Relaxed structures: amorphous SiO2/HfO2 with an oxide layer of 75% Sr and 25% Na

Each slab has the added oxide between SiO2 below and HfO2 above. Learned potentials melted, quenched and relaxed it. DFT then relaxed only its middle, for up to 12 steps.

A slab (Hf24Na2O103Si24Sr6), relaxed in r2SCAN:
159
Lattice="10.5 0 0 0 10.5 0 0 0 29" pbc="T T F"
O 5.676 0.878 5.275
O 5.989 3.707 5.407
O 4.788 8.552 5.491
O 7.83 5.786 5.683
O 5.156 6.067 6.038
O -0.001 6.681 6.13
Si 5.198 10.013 6.094
Si 5.959 2.256 6.157
Si 6.423 5.077 6.183
O 2.629 6.923 6.17
Si 4.192 7.309 6.397
O 1.403 4.589 6.547
Si 8.938 6.659 6.537
O 8.448 8.192 6.53
O 2.158 2.069 6.551
O 8.978 0.225 6.765
O 7.445 2.252 6.78
O 3.774 10.405 6.763
Si 1.363 6.176 6.87
O 10.113 2.678 7.073
O 6.44 9.789 7.115
Si 1.163 3.161 7.233
Si 3.377 1.341 7.347
O 4.737 2.256 7.257
Si 8.029 9.513 7.323
Si 8.837 1.728 7.378
O 6.666 4.734 7.777
O 8.926 6.031 8.048
O 4.245 7.67 7.995
O 1.363 6.406 8.498
O 6.693 7.176 8.618
Si 7.486 5.762 8.731
O 2.813 1.052 8.845
O 1.645 3.34 8.789
O 8.263 9.516 8.934
O 8.643 1.626 8.985
Si 5.213 7.354 9.235
Si 2.483 2.38 9.783
O 4.728 5.908 9.838
Si 8.755 0.244 9.866
Si 1.291 6.487 10.115
O 7.726 5.279 10.22
O 3.74 3.295 10.257
O 5.134 8.562 10.286
O 10.245 0.063 10.447
O 1.89 7.952 10.564
Si 3.846 4.876 10.729
O 10.364 6.213 10.721
O 2.317 5.382 10.756
O 1.442 2.027 10.974
O 7.73 0.268 11.108
Sr 9.73 3.912 11.198
O 6.231 2.477 11.541
Si 0.673 0.73 11.656
Sr 8.386 7.041 11.769
Si 5.152 8.839 11.884
Si 6.572 0.941 11.971
Si 2.142 8.609 12.004
O 1.896 10.208 11.974
O 5.299 10.475 12.103
O 4.504 4.933 12.198
O 3.687 8.439 12.501
O 6.374 8.125 12.581
O 10.307 1.159 12.89
Si 6.683 3.084 13.022
O 7.826 4.163 12.996
O 1.154 8.031 13.133
O 0.319 4.409 13.251
O 7.136 1.467 13.469
Si 4.439 4.699 13.801
O 5.394 3.339 14.006
O 9.302 7.215 14.138
O 2.908 4.309 14.239
Si 1.331 4.623 14.44
Si 0.324 7.592 14.492
O 4.969 5.889 14.668
Na 2.502 9.883 14.861
Sr 9.03 4.837 14.98
O 1.139 6.215 14.98
Sr 6.28 7.867 14.977
Sr 9.322 0.77 15.115
Sr 5.864 0.969 15.639
O 0.608 8.801 15.558
O 0.765 3.777 15.723
Na 3.211 6.628 15.807
O 4.44 9.35 15.765
O 7.617 9.716 15.843
O 8.142 2.844 16.12
O 6.072 7.845 17.471
O 9.434 7.806 17.521
O 2.5 7.87 17.52
O 2.399 10.388 17.532
O 9.614 10.439 17.534
O 5.772 2.548 17.556
O 2.621 2.658 17.614
O 9.447 4.875 17.594
O 5.961 5.061 17.619
O 2.638 5.18 17.595
Hf 0.951 3.953 17.744
Hf 0.722 8.956 17.741
Hf 7.575 3.748 17.783
Hf 4.242 9.098 17.753
Hf 7.764 9.101 17.761
O 5.956 10.389 17.779
Hf 4.238 3.809 18.118
O 0.482 2.328 18.845
Hf 2.454 1.165 19.067
O 7.846 2.272 19.094
Hf 9.439 6.406 19.079
Hf 2.515 6.547 19.142
Hf 6.046 6.504 19.102
Hf 9.496 1.026 19.2
Hf 5.938 1.229 19.196
O 0.712 7.581 19.279
O 4.29 7.601 19.276
O 7.756 7.57 19.347
O 4.215 2.371 19.537
O 0.807 5.062 19.516
O 4.146 10.358 19.53
O 7.733 5.04 19.569
O 4.242 5.097 19.643
O 0.752 10.311 19.58
O 7.787 10.278 19.568
O 2.493 6.208 21.25
O 5.99 6.211 21.249
O 2.492 0.958 21.25
O 5.991 0.962 21.251
O 9.484 0.963 21.252
O 9.484 6.212 21.25
O 2.496 3.682 21.442
O 5.997 3.685 21.447
O 9.496 3.687 21.447
O 2.497 8.933 21.443
O 5.997 8.936 21.448
O 9.495 8.937 21.447
Hf 0.746 4.799 21.734
Hf 4.246 4.8 21.734
Hf 7.745 4.802 21.737
Hf 0.747 10.049 21.735
Hf 4.247 10.049 21.735
Hf 7.745 10.052 21.739
Hf 2.496 2.213 22.834
Hf 5.996 2.214 22.837
Hf 9.495 2.216 22.836
Hf 2.497 7.462 22.832
Hf 5.997 7.463 22.836
Hf 9.495 7.465 22.835
O 0.743 0.92 23.204
O 4.247 0.92 23.207
O 7.741 0.923 23.211
O 0.743 6.17 23.202
O 4.246 6.169 23.206
O 7.741 6.172 23.209
O 0.749 3.361 23.26
O 4.244 3.361 23.261
O 7.747 3.364 23.262
O 0.749 8.611 23.26
O 4.246 8.611 23.261
O 7.747 8.614 23.263

A slab (Hf24Na2O103Si24Sr6), relaxed in r2SCAN:
159
Lattice="10.5 0 0 0 10.5 0 0 0 29" pbc="T T F"
O 1.223 1.496 5.44
O 0.797 4.043 5.433
O 8.543 4.627 5.409
O 10.306 6.548 5.431
O 3.434 2.932 5.724
O 5.775 4.204 5.67
O 0.224 9.252 5.769
Si 10.056 5 5.913
Si 1.808 2.898 6.049
Si 1.114 0.074 6.221
Si 7.151 4.893 6.233
O 6.842 6.506 6.265
O 2.092 7.518 6.261
Si 0.482 7.724 6.313
O 2.669 10.062 6.275
Si 4.738 3.371 6.627
O 4.549 8.046 6.571
Si 3.081 8.616 6.909
Si 5.918 7.465 7.202
O 5.706 2.26 7.397
O 10.038 4.964 7.545
O 0.391 0.531 7.59
O 1.788 3.089 7.687
O 7.397 4.171 7.68
O 6.677 8.809 7.684
O 8.363 1.619 7.775
O 4.088 4.281 7.824
O 0.072 7.45 7.889
Si 7.131 2.637 8.164
Si 9.507 0.617 8.397
O 1.87 5.605 8.549
O 5.611 6.534 8.495
O 2.691 8.867 8.474
O 8.942 9.605 8.502
Si 2.647 4.184 8.559
Si 0.286 5.98 8.569
Si 7.537 9.067 9.03
O 7.008 2.419 9.704
O 9.871 1.088 9.892
Si 5.703 7.322 9.934
O 7.326 7.68 9.891
O 4.834 8.671 9.915
O 9.972 5.752 9.962
Si 3.308 9.216 9.972
O 2.955 3.793 10.083
Na 9.681 3.224 10.212
O 7.211 10.182 10.182
O 3.271 0.255 10.508
Na 7.584 5.459 10.736
O 0.094 9.127 10.735
O 5.383 6.355 11.131
O 2.546 8.378 11.119
Si 10.284 0.166 11.173
Si 6.763 2.633 11.303
O 5.305 3.327 11.261
Si 3.744 3.641 11.498
Si 10.382 5.515 11.591
O 8.026 3.449 11.737
O 0.537 4.103 11.723
O 1.078 0.881 11.762
Si 1.062 8.288 11.767
Si 7.375 10.312 11.826
O 0.878 6.717 11.883
Si 2.711 0.812 11.99
O 9.02 0.166 12.2
O 6.614 1.238 12.161
O 3.082 2.389 12.268
O 3.773 4.923 12.486
O 9.037 5.701 12.497
Si 5.014 5.981 12.722
O 6.943 9.095 12.679
O 6.436 5.289 13.134
O 0.814 8.893 13.218
O 3.165 0.073 13.298
O 4.63 7.142 13.702
Si 7.958 5.35 13.752
Sr 10.45 3.344 13.889
O 0.522 1.211 14.496
O 8.212 3.955 14.567
Hf 10.245 10.034 14.557
Sr 3.035 8.594 14.729
O 8.183 6.545 14.771
Sr 6.603 8.29 14.862
Sr 6.64 2.054 15.146
Sr 2.868 1.9 15.177
O 8.44 10.199 15.51
O 1.432 3.841 15.723
O 4.952 9.841 15.706
O 4.771 3.378 15.881
O 0.908 9.292 15.907
Sr 8.392 5.206 16.815
O 6.146 6.234 17.166
O 0.05 6.284 17.238
O 3.037 0.64 17.424
O 10.265 0.819 17.425
O 6.543 0.899 17.361
Hf 4.977 4.573 17.413
Hf 1.234 4.666 17.445
O 3.097 8.564 17.353
O 3.14 5.59 17.489
Hf 8.383 10.261 17.529
Hf 4.841 9.82 17.632
O 6.864 3.629 17.832
O 6.915 8.852 17.804
Hf 1.325 9.759 17.806
O 9.876 3.709 18
O 9.723 8.917 18.195
O 1.685 3.087 18.704
O 4.608 3.135 18.844
Hf 10.306 2.085 18.936
Hf 3.139 7.132 18.904
Hf 6.451 7.166 18.925
Hf 6.46 2.094 18.951
Hf 10.262 7.15 18.996
Hf 3.134 1.819 19.055
O 4.805 8.366 19.135
O 1.464 8.35 19.227
O 8.366 1.062 19.3
O 8.354 6.344 19.324
O 4.905 0.639 19.428
O 1.375 0.635 19.495
O 1.382 5.847 19.484
O 4.906 5.852 19.465
O 3.13 1.866 21.106
O 6.635 1.866 21.106
O 10.124 1.869 21.111
O 3.14 7.121 21.111
O 6.634 7.119 21.115
O 10.133 7.121 21.12
O 3.134 4.592 21.297
O 6.633 4.591 21.305
O 10.131 4.595 21.309
O 3.13 9.84 21.305
O 6.633 9.838 21.307
O 10.129 9.841 21.312
Hf 1.38 0.458 21.594
Hf 4.882 0.454 21.588
Hf 8.38 0.458 21.595
Hf 1.384 5.711 21.595
Hf 4.884 5.71 21.593
Hf 8.381 5.711 21.601
Hf 3.132 3.123 22.687
Hf 6.631 3.118 22.692
Hf 10.13 3.123 22.695
Hf 3.133 8.372 22.698
Hf 6.631 8.371 22.701
Hf 10.131 8.374 22.705
O 1.38 1.831 23.062
O 4.883 1.827 23.057
O 8.377 1.828 23.068
O 1.385 4.271 23.117
O 4.879 4.269 23.118
O 8.379 4.27 23.125
O 1.39 7.079 23.07
O 4.883 7.077 23.071
O 8.381 7.078 23.077
O 1.381 9.522 23.125
O 4.881 9.52 23.121
O 8.379 9.522 23.129

A slab (Hf24Na2O103Si24Sr6), relaxed in r2SCAN:
159
Lattice="10.5 0 0 0 10.5 0 0 0 29" pbc="T T F"
O 5.078 5.465 5.331
O 4.267 8.167 5.277
O 4.216 2.88 5.405
O 3.462 0.288 5.52
O 9.48 2.924 5.717
O 1.594 2.156 5.799
O 6.843 3.628 5.77
O 1.657 8.867 5.916
Si 5.261 3.991 6.031
Si 5.203 6.975 5.956
Si 3.259 9.254 6.027
Si 3.172 1.799 6.076
O 6.788 7.422 6.059
O 10.28 0.239 6.152
O 8.656 5.58 6.24
Si 0.085 1.847 6.348
Si 8.335 3.964 6.344
O 9.494 8.159 6.288
Si 0.212 9.227 6.64
Si 8.275 7.118 6.72
O 4.516 6.729 7.396
O 4.916 3.97 7.643
O 3.715 9.208 7.598
O 3.427 1.845 7.687
O 8.313 3.641 7.925
O 0.013 2.103 7.95
O 8.092 7.309 8.341
O 0.502 9.185 8.258
Si 3.869 7.798 8.396
Si 4.4 2.756 8.616
Si 9.313 2.744 8.818
O 2.362 7.375 8.823
O 5.733 1.923 9.011
O 8.309 1.63 9.519
Si 1.076 8.239 9.466
O 6.622 10.036 9.492
O 4.937 7.985 9.634
Si 8.657 7.097 9.809
Si 6.785 1.096 9.888
O 10.274 7.301 9.915
O 3.683 3.268 9.966
O 10.143 3.413 10.051
O 8.291 5.574 10.223
Si 6.204 8.77 10.449
Sr 1.807 1.099 10.641
O 1.602 9.143 10.647
O 7.705 8.059 10.672
O 5.837 4.307 10.755
Si 7.227 4.916 11.252
O 6.388 1.217 11.462
Si 4.212 4.013 11.493
Si 9.779 3.367 11.641
O 3.663 0.373 11.736
O 8.189 3.675 11.841
O 2.541 4.095 11.879
O 5.667 9.015 11.896
O 10.096 1.795 12.057
Sr 3.377 8.235 12.221
Si 4.934 1.088 12.363
O 4.433 5.535 12.353
O 4.651 2.747 12.457
O 0.085 4.436 12.512
O 7.015 5.993 12.45
Si 1.656 4.803 13.049
Na 9.764 6.658 13.117
O 1.654 6.385 13.267
Si 5.652 5.897 13.397
O 0.688 10.381 13.527
Si 10.048 1.056 13.561
Sr 6.927 2.649 13.696
Na 7.11 9.171 13.76
O 5.407 0.737 13.863
O 8.603 0.652 14.15
O 5.343 7.394 14.052
O 5.93 4.731 14.425
O 1.891 4.07 14.501
O 10.381 2.278 14.568
O 8.665 7.394 14.904
O 3.136 8.503 14.888
Hf 1.541 9.812 15.244
Si 4.584 7.913 15.456
O 2.608 0.97 15.609
Hf 1.506 2.67 15.896
O 7.172 2.379 16.038
Sr 5.04 1.022 16.235
Hf 8.975 1.657 16.207
Sr 2.095 6.153 16.182
O 0.391 8.241 16.23
O 0.152 0.267 16.283
Si 9.472 7.296 16.252
O 4.576 6.602 16.375
O 5.283 9.067 16.385
Sr 6.397 5.031 16.709
O 9.902 5.799 16.743
O 10.235 3.055 16.966
O 2.637 3.676 17.118
O 8.715 7.986 17.565
O 8.565 0.409 17.726
O 2.996 7.958 17.768
Hf 10.223 9.547 18.021
O 7.965 4.095 18.413
Hf 4.966 8.201 18.393
Hf 10.018 4.621 18.459
O 4.972 4.08 18.578
O 1.421 5.655 18.614
O 1.088 0.344 18.702
O 6.288 6.711 18.815
Hf 2.906 4.107 19.123
O 6.517 9.357 19.075
O 0.503 8.203 19.171
O 0.877 3.351 19.315
Hf 7.677 0.54 19.541
Hf 2.223 7.401 19.494
Hf 7.947 7.589 19.45
O 6.303 1.932 19.615
Hf 6.534 3.82 19.698
O 9.067 5.924 19.897
O 3.108 2.257 19.992
O 3.586 5.82 20.037
O 3.836 8.834 19.956
O 8.948 9.38 19.965
Hf 1.114 1.557 20.105
O 9.263 1.891 20.066
O 2.4 0.499 21.63
O 7.65 0.496 21.63
O 2.4 3.997 21.631
O 7.647 3.998 21.632
O 2.4 7.498 21.629
O 7.65 7.494 21.629
O 4.928 0.498 21.831
O 10.18 0.495 21.83
O 4.928 4.001 21.83
O 10.178 3.992 21.831
O 4.929 7.498 21.828
O 10.178 7.495 21.827
Hf 3.817 2.249 22.114
Hf 9.067 2.244 22.116
Hf 3.816 5.75 22.115
Hf 9.067 5.744 22.114
Hf 3.817 9.247 22.115
Hf 9.068 9.246 22.114
Hf 1.156 0.493 23.217
Hf 6.403 0.496 23.217
Hf 1.154 3.992 23.217
Hf 6.402 3.998 23.218
Hf 1.153 7.494 23.216
Hf 6.405 7.496 23.216
O 0.01 2.243 23.642
O 2.451 2.245 23.588
O 5.257 2.25 23.643
O 7.698 2.245 23.586
O 0.011 5.744 23.639
O 2.451 5.748 23.588
O 7.702 5.749 23.589
O 5.26 5.75 23.642
O 0.01 9.244 23.641
O 2.451 9.245 23.588
O 5.259 9.246 23.641
O 7.7 9.249 23.586

A slab (Hf24Na2O103Si24Sr6), relaxed in r2SCAN:
159
Lattice="10.5 0 0 0 10.5 0 0 0 29" pbc="T T F"
O 6.141 0.869 5.279
O 4.824 8.987 5.4
O 6.362 3.542 5.506
O 5.346 5.989 5.458
O 8.602 1.873 5.566
O 3.577 0.885 5.9
Si 7.016 2.098 5.906
Si 4.957 0.007 6.008
O 0.947 1.643 6.04
O 10.083 3.88 6.029
O 1.465 5.712 6.134
O 9.335 6.486 6.09
Si 5.143 7.518 6.067
Si 9.977 2.309 6.375
Si 5.979 4.816 6.436
O 6.708 7.78 6.548
Si 10.425 5.354 6.586
Si 2.174 0.802 6.72
O 1.809 9.721 6.692
O 3.753 7.246 6.931
Si 7.979 6.825 6.966
O 7.331 5.355 7.155
Si 2.366 6.455 7.285
O 6.782 2.084 7.519
O 5.356 10.391 7.605
O 5.014 4.557 7.716
O 1.222 7.476 7.83
O 9.706 1.882 7.922
Si 1.21 9.049 8.04
O 10.347 5.186 8.201
O 2.41 1.189 8.316
O 8.545 7.534 8.286
O 10.334 9.829 8.315
Si 6.513 0.741 8.376
O 2.702 5.34 8.412
O 7.905 10.429 8.395
Si 9.359 0.531 8.756
Si 4.13 4.897 9.033
Si 9.544 6.411 9.111
O 2.334 9.285 9.23
Si 2.442 0.352 9.702
O 5.005 6.053 9.744
O 6.241 1.302 9.852
O 3.929 3.596 9.961
O 9.366 0.872 10.332
O 8.586 5.739 10.303
O 10.267 7.346 10.288
O 3.68 0.96 10.484
O 1.271 0.382 10.775
Na 9.177 3.489 11.001
Si 3.727 2.476 11.113
Si 5.021 6.644 11.274
O 5.393 8.248 11.291
Si 8.968 7.016 11.352
O 7.957 8.247 11.378
Na 1.55 8.358 11.388
Si 6.442 1.527 11.453
Si 10.378 0.529 11.601
O 3.404 6.58 11.571
O 2.361 2.813 11.879
O 5.054 2.291 12.017
O 7.552 2.489 12.007
O 6.496 0.014 12.073
Si 6.63 8.869 12.139
O 5.9 5.865 12.331
O 10.488 1.918 12.426
O 10.136 9.749 12.47
O 0.292 4.372 12.738
O 9.341 6.518 12.834
Si 1.128 2.962 12.954
O 1.372 6.777 12.988
Si 2.978 6.341 13.127
Si 0.184 5.806 13.526
O 3.146 4.821 13.608
Sr 6.373 3.981 13.712
O 6.732 8.63 13.706
O 3.605 7.464 14.066
O 1.567 2.722 14.453
Sr 9.079 9.209 14.609
Sr 5.477 0.17 14.713
O 4.751 2.473 14.867
O 0.239 5.847 15.092
Hf 3.259 3.557 15.295
Sr 5.596 7.086 15.312
O 7.235 5.206 15.73
Sr 2.036 7.879 15.822
O 7.441 10.288 15.989
O 4.185 5.166 16.058
O 0.342 9.529 16.174
O 4.094 9.403 16.292
O 2.662 3.427 17.312
Sr 0.299 4.859 17.338
Hf 7.389 5.327 17.62
O 5.584 1.235 17.744
O 9.312 1.279 17.739
O 9.031 6.603 17.659
O 2.345 6.292 17.778
O 5.625 6.566 17.773
Hf 7.478 0.175 17.868
O 2.219 0.646 17.93
Hf 0.275 10.321 17.932
Hf 4.001 4.98 18.05
Hf 4.126 10.261 18.034
O 8.634 3.921 18.335
O 5.896 4.049 18.338
O 6.081 9.359 18.624
O 8.867 9.385 18.629
O 0.751 8.609 18.885
O 3.681 8.68 19.19
Hf 2.214 2.288 19.251
O 0.627 3.45 19.253
Hf 9.327 7.557 19.325
Hf 5.536 2.41 19.415
Hf 9.386 2.45 19.401
Hf 2.157 7.335 19.448
Hf 5.566 7.635 19.427
O 3.786 3.54 19.581
O 7.43 1.452 19.761
O 7.429 6.662 19.815
O 0.443 0.991 19.872
O 3.998 1.028 19.868
O 3.992 6.239 19.879
O 0.399 6.31 19.91
O 2.195 2.28 21.531
O 5.688 2.283 21.529
O 9.196 2.28 21.527
O 2.193 7.529 21.526
O 5.688 7.532 21.526
O 9.196 7.53 21.523
O 2.199 5.002 21.721
O 5.696 5.006 21.72
O 9.198 5.004 21.715
O 2.197 10.253 21.72
O 5.696 10.257 21.72
O 9.197 10.255 21.721
Hf 0.448 0.871 22.013
Hf 3.946 0.874 22.013
Hf 7.447 0.872 22.012
Hf 0.449 6.121 22.008
Hf 3.946 6.123 22.012
Hf 7.448 6.121 22.007
Hf 2.197 3.536 23.114
Hf 5.696 3.539 23.112
Hf 9.198 3.538 23.108
Hf 2.196 8.785 23.11
Hf 5.696 8.788 23.11
Hf 9.197 8.784 23.108
O 0.447 2.244 23.483
O 3.946 2.247 23.485
O 7.446 2.247 23.48
O 0.446 4.687 23.537
O 3.949 4.689 23.542
O 7.45 4.687 23.535
O 0.446 7.493 23.478
O 3.944 7.496 23.481
O 7.447 7.495 23.475
O 0.447 9.934 23.54
O 3.948 9.938 23.539
O 7.446 9.936 23.538

A slab (Hf24Na2O103Si24Sr6), relaxed in r2SCAN:
159
Lattice="10.5 0 0 0 10.5 0 0 0 29" pbc="T T F"
O 1.266 4.502 5.262
O 9.204 5.132 5.439
O 0.423 7.21 5.371
O 2.024 1.841 5.588
O 6.231 4.824 5.627
O 7.524 7.031 5.696
O 1.295 9.807 5.655
Si 0.225 5.643 5.827
O 9.134 9.117 5.81
O 6.347 9.361 5.777
O 3.734 3.728 5.971
Si 7.704 5.474 6.034
Si 2.143 3.384 6.091
Si 0.193 8.676 6.095
O 3.873 10.435 6.179
Si 2.305 0.413 6.321
Si 7.675 8.526 6.257
Si 4.957 4.532 6.656
Si 5.14 9.681 6.852
O 4.251 5.845 7.294
O 0.579 5.734 7.42
O 1.551 3.405 7.633
O 7.866 5.01 7.582
O 4.654 8.32 7.591
O 0.396 8.59 7.687
O 2.048 0.667 7.905
O 5.615 3.677 7.872
O 7.579 8.41 7.883
O 5.914 10.472 8.054
O 7.849 2.363 8.321
Si 7.139 3.821 8.401
Si 4.088 7.032 8.381
Si 1.022 4.642 8.545
O 2.556 7.418 8.732
Si 7.001 9.549 8.877
Si 1.189 8.236 9.035
O 8.291 10.461 9.117
O 10.414 1.4 9.274
Si 1.364 0.691 9.364
Si 8.747 1.481 9.469
O 10.214 4.63 9.525
O 2.214 4.906 9.628
O 4.863 6.563 9.68
O 1.42 9.617 9.847
Na 5.015 1.491 9.869
O 7.008 4.34 9.943
O 0.121 7.324 9.869
O 2.513 1.531 10.233
O 6.417 9.034 10.296
Si 10.133 5.923 10.525
O 8.271 2.066 10.815
O 8.654 6.074 11.125
Si 2.111 4.936 11.272
Si 4.771 6.51 11.293
Si 7.405 4.929 11.425
O 0.768 5.762 11.704
Si 2.203 1.897 11.824
O 3.457 5.671 11.775
O 6.148 5.929 11.823
O 4.555 8.034 11.809
Si 5.796 9.138 11.833
O 5.118 0.13 11.918
O 1.866 3.479 11.867
O 1.065 0.847 12.131
O 9.138 10.194 12.169
O 7.762 4.081 12.677
O 3.463 1.823 12.834
Sr 8.986 8.039 12.84
Sr 7.715 1.708 12.991
Si 10.376 0.18 13.079
Na 2.583 8.233 13.066
O 6.739 8.87 13.082
Si 4.458 0.64 13.417
O 0.472 9.305 13.745
O 9.911 1.393 14.009
O 3.716 9.961 14.192
O 5.623 1.264 14.312
O 2.609 7.185 14.995
Sr 6.278 9.739 15.575
Sr 1.828 9.339 15.745
Sr 9.706 2.295 16.098
Sr 2.978 3.006 16.234
Si 2.728 6.21 16.226
O 8.085 0.435 16.439
O 1.513 5.081 16.357
O 4.185 5.45 16.401
O 1.305 1.12 16.549
O 2.491 6.994 17.703
O 6.522 6.768 18.121
O 3.208 1.717 18.224
O 9.793 4.207 18.152
O 6.473 4.264 18.228
O 9.811 6.745 18.17
O 6.202 9.501 18.151
O 10.083 9.535 18.197
O 2.924 9.663 18.203
O 6.261 1.514 18.268
O 9.819 1.527 18.321
Hf 8.086 0.363 18.411
O 2.929 4.399 18.415
Hf 1.01 5.52 18.437
Hf 4.823 5.488 18.377
Hf 1.124 0.474 18.46
Hf 8.152 5.616 18.664
Hf 4.649 0.395 18.809
O 4.519 7.064 19.636
Hf 2.805 8.225 19.67
Hf 6.379 8.168 19.692
Hf 9.919 8.218 19.702
Hf 6.398 2.91 19.794
Hf 9.862 2.932 19.794
Hf 2.953 2.992 19.831
O 1.205 1.867 19.921
O 1.169 7.036 19.871
O 8.098 1.817 19.999
O 8.133 7.041 20.062
O 8.104 9.532 20.077
O 4.731 4.34 20.182
O 8.162 4.336 20.238
O 1.05 4.355 20.175
O 1.181 9.578 20.213
O 4.668 1.778 20.269
O 4.639 9.51 20.27
O 2.896 3.179 21.883
O 6.399 3.171 21.886
O 9.895 3.175 21.883
O 2.891 8.425 21.883
O 6.397 8.422 21.888
O 9.887 8.425 21.886
O 2.896 0.45 22.084
O 6.396 0.446 22.091
O 9.894 0.45 22.087
O 2.894 5.702 22.069
O 6.393 5.696 22.076
O 9.891 5.699 22.073
Hf 1.142 4.585 22.361
Hf 4.641 4.583 22.366
Hf 8.143 4.58 22.366
Hf 1.143 9.835 22.372
Hf 4.644 9.835 22.379
Hf 8.145 9.833 22.38
Hf 2.896 1.921 23.469
Hf 6.397 1.918 23.473
Hf 9.898 1.921 23.471
Hf 2.892 7.166 23.462
Hf 6.394 7.163 23.467
Hf 9.892 7.164 23.465
O 1.145 3.21 23.834
O 4.643 3.209 23.838
O 8.148 3.208 23.841
O 1.139 8.455 23.837
O 4.638 8.454 23.841
O 8.141 8.452 23.846
O 1.147 0.769 23.9
O 4.645 0.769 23.905
O 8.147 0.767 23.907
O 1.144 6.014 23.889
O 4.64 6.014 23.892
O 8.143 6.012 23.893

A slab (Hf24Na2O103Si24Sr6), relaxed in r2SCAN:
159
Lattice="10.5 0 0 0 10.5 0 0 0 29" pbc="T T F"
O 4.432 2.27 5.462
O 1.666 3.479 5.579
O 6.175 0.134 5.747
O 9.395 3.806 5.806
O 7.003 2.709 5.879
O 8.606 9.774 6.13
Si 5.783 1.675 6.189
Si 3.135 2.977 6.195
O 7.207 5.324 6.422
O 6.801 7.912 6.404
Si 0.353 3.848 6.53
Si 7.929 3.869 6.532
O 0.163 8.031 6.453
Si 7.053 9.508 6.573
O 0.58 0.2 6.687
O 3.737 4.37 6.76
O 2.503 6.864 6.906
Si 10.016 9.482 6.87
O 0.433 5.36 7.147
O 2.725 1.775 7.2
Si 6.63 6.561 7.309
Si 0.928 6.899 7.36
Si 3.577 5.791 7.506
O 5.041 6.431 7.597
Si 1.262 1.297 7.69
O 0.365 2.667 7.677
O 5.627 1.62 7.823
O 8.175 3.65 8.119
O 6.676 9.743 8.146
O 9.646 9.429 8.438
O 7.392 6.573 8.753
Si 6.426 0.661 8.881
O 2.892 5.455 8.937
O 0.65 7.372 8.915
O 1.536 0.612 9.118
O 7.923 1.244 9.144
Si 8.096 2.832 9.49
Si 10.158 8.47 9.664
O 2.742 2.909 9.804
Si 2.436 4.478 10.149
Na 2.715 8.795 10.106
O 5.673 0.4 10.239
O 6.801 3.364 10.341
Si 7.958 6.62 10.291
O 8.801 7.974 10.332
Si 2.106 1.501 10.406
O 9.414 2.902 10.397
O 0.873 4.679 10.429
O 8.904 5.359 10.51
O 3.254 0.428 10.935
O 0.53 9.017 10.912
Si 9.959 4.298 11.136
Si 4.713 0.843 11.451
O 3.232 4.973 11.471
O 6.92 6.706 11.52
O 1.162 1.84 11.586
O 4.738 2.446 11.702
Si 6.192 3.174 11.836
O 2.311 7.458 11.936
Si 0.896 8.262 12.442
Sr 9.599 1.253 12.534
O 7.09 2.069 12.62
O 6.038 4.537 12.64
Si 3.168 6.218 12.57
O 5.299 0.074 12.737
O 9.977 4.042 12.688
O 4.683 6.864 12.666
Si 6.134 6.148 12.825
O 10.345 7.268 13.028
O 1.415 9.535 13.28
Sr 1.868 3.332 13.407
Si 6.647 0.71 13.521
O 7.933 10.318 13.508
O 2.754 5.619 13.952
Na 4.434 8.845 13.962
O 6.684 6.396 14.332
O 2.995 1.546 14.555
O 0.112 1.451 14.683
Sr 9.619 5.7 14.906
O 6.133 1.181 14.958
Hf 1.511 0.039 15.077
O 0.933 4.138 15.406
O 6.221 8.729 15.459
Si 6.237 7.187 15.794
O 3.441 9.786 15.759
Hf 4.403 1.256 15.938
O 0.283 9.207 15.942
Sr 8.264 9.982 15.976
Sr 2.96 5.035 16.345
Hf 0.228 2.666 16.414
O 4.74 6.784 16.423
O 4.4 3.078 16.693
O 8.961 3.511 16.651
O 1.504 0.93 16.925
O 7.163 6.627 16.997
O 9.98 6.621 17.13
Hf 3.546 8.581 17.372
O 2.133 7.287 17.609
O 8.582 1.156 17.733
O 5.159 0.863 17.812
Hf 0.31 8.366 17.765
O 1.385 3.117 17.999
O 8.814 8.788 18.09
O 6.591 4.384 18.317
Hf 8.333 3.146 18.534
Hf 5.608 6.202 18.495
Hf 4.977 3.056 18.647
O 4.04 4.922 18.718
O 4.935 8.22 18.711
O 3.032 9.948 18.72
Hf 8.731 6.577 18.791
Hf 1.589 1.204 18.958
O 0.357 10.016 19.035
O 9.355 4.717 19.076
Sr 1.268 5.168 19.156
Hf 8.871 0.012 19.298
Hf 5.147 10.23 19.469
O 10.152 1.972 19.622
O 3.424 2.088 19.63
O 6.718 2.256 19.62
O 10.399 7.312 19.635
O 6.974 9.882 19.648
O 6.952 6.991 19.678
O 1.607 0.831 21.269
O 5.109 0.835 21.269
O 8.615 0.831 21.27
O 1.606 6.081 21.27
O 5.105 6.084 21.268
O 8.615 6.083 21.27
O 1.607 3.36 21.466
O 5.103 3.362 21.462
O 8.604 3.36 21.467
O 1.603 8.61 21.469
O 5.103 8.611 21.466
O 8.601 8.609 21.468
Hf 3.354 2.248 21.753
Hf 6.853 2.25 21.754
Hf 10.355 2.247 21.753
Hf 3.352 7.499 21.755
Hf 6.851 7.498 21.756
Hf 10.352 7.497 21.756
Hf 1.606 4.833 22.855
Hf 5.104 4.834 22.853
Hf 8.607 4.833 22.854
Hf 1.604 10.084 22.855
Hf 5.104 10.084 22.854
Hf 8.604 10.083 22.855
O 3.354 0.879 23.226
O 6.856 0.878 23.224
O 10.356 0.877 23.227
O 3.354 6.129 23.227
O 6.855 6.127 23.225
O 10.357 6.128 23.23
O 3.356 3.687 23.279
O 6.852 3.688 23.279
O 10.356 3.687 23.277
O 3.355 8.939 23.28
O 6.85 8.937 23.282
O 10.351 8.937 23.279
